Relaxed point defects in Ca3SnO (Pm-3m)

Each is one defect in a periodic cell, named by the atoms that it adds and removes. Nearby atoms may have rearranged, and its site needn't be the most stable one. Unless it was free, the lattice is the bulk crystal's, which may come from another functional.

F in place of one O atom (Ca30FO9Sn10, charge +1), relaxed in r2SCAN:
50
Lattice="9.6338 0 -4.8169 4.8169 0 9.6338 0 -9.6338 4.8169" pbc="T T T"
O 7.227 -2.407 -2.404
Ca 9.624 -2.431 -2.409
Ca 7.209 -0.011 -2.404
Sn 4.82 -4.816 0.002
Sn 9.67 -4.829 0.016
Ca 7.225 -2.408 0.001
O 2.414 -7.223 2.407
Ca 4.832 -7.221 2.392
O 7.23 -7.226 2.402
Ca 9.543 -7.224 2.396
Ca 2.413 -4.805 2.389
Ca 7.222 -4.807 2.401
Ca 12.05 -4.724 2.412
O 2.408 -2.407 2.402
Ca 4.827 -2.421 2.404
O 7.228 -2.408 2.405
Ca 9.628 -2.402 2.408
O 12.048 -2.408 2.41
Ca 2.407 -0.089 2.395
Ca 7.239 -0.01 2.411
Ca 12.046 -0.012 2.421
Ca 2.424 -7.222 4.724
Sn 0.018 -9.622 4.833
Sn 4.81 -9.608 4.839
Sn 9.652 -9.619 4.798
Ca 7.229 -7.219 4.816
Sn 4.807 -4.827 4.83
Sn 9.659 -4.843 4.792
Ca 2.412 -2.409 4.814
Ca 7.236 -2.417 4.808
Ca 12.046 -2.404 4.83
Ca 12.035 -7.223 4.907
F 2.422 -7.231 7.211
Ca 4.903 -7.218 7.23
O 7.222 -7.227 7.227
Ca 9.619 -7.22 7.233
O 12.04 -7.227 7.221
Ca 7.245 -4.808 7.215
Ca 12.038 -4.806 7.247
Ca 4.832 -2.392 7.221
O 7.229 -2.41 7.215
Ca 9.636 -2.412 7.223
Ca 7.24 -0.009 7.203
Sn 4.799 -9.623 9.613
Sn 9.647 -9.631 9.622
Ca 7.239 -7.221 9.643
Ca 12.039 -7.221 9.619
Sn 4.798 -4.834 9.608
Ca 7.227 -2.422 9.616
Ca 4.82 -7.222 12.045

F in place of one O atom (Ca30FO9Sn10, charge +1), relaxed in HSE06:
50
Lattice="9.6338 0 -4.8169 4.8169 0 9.6338 0 -9.6338 4.8169" pbc="T T T"
O 7.227 -2.409 -2.402
Ca 9.625 -2.427 -2.409
Ca 7.212 -0.011 -2.406
Sn 9.655 -4.829 0.015
Ca 7.227 -2.404 0.003
Ca 4.828 -7.224 2.389
O 7.221 -7.227 2.404
Ca 9.532 -7.227 2.4
Ca 2.412 -4.811 2.389
Ca 7.218 -4.808 2.401
Ca 12.05 -4.71 2.414
O 2.408 -2.419 2.4
Ca 4.826 -2.42 2.402
O 7.228 -2.408 2.406
Ca 9.63 -2.397 2.408
O 12.049 -2.396 2.41
Ca 2.409 -0.103 2.396
Ca 7.239 -0.008 2.409
Ca 12.047 -0.005 2.423
Ca 2.421 -7.227 4.712
Sn 0.02 -9.621 4.833
Sn 4.807 -9.617 4.831
Sn 9.654 -9.618 4.797
Ca 7.228 -7.225 4.814
Sn 4.805 -4.831 4.832
Sn 9.655 -4.833 4.797
Ca 2.412 -2.408 4.813
Ca 7.231 -2.413 4.809
Ca 12.046 -2.395 4.83
Sn 9.641 -0.002 4.812
Ca 12.038 -7.223 4.921
F 2.419 -7.228 7.218
Ca 4.921 -7.223 7.228
O 7.236 -7.225 7.222
Ca 9.628 -7.226 7.239
O 12.045 -7.226 7.233
Ca 7.245 -4.806 7.217
Ca 12.039 -4.808 7.243
Ca 4.833 -2.39 7.221
O 7.23 -2.408 7.214
Ca 9.636 -2.41 7.222
Ca 7.237 -0.008 7.202
Sn 4.802 -9.62 9.613
Ca 7.241 -7.223 9.636
Ca 12.033 -7.227 9.625
Sn 4.804 -4.83 9.614
Sn 9.636 -4.815 9.63
Ca 7.23 -2.423 9.615
Ca 4.82 -7.224 12.04
O 7.228 -7.226 12.03
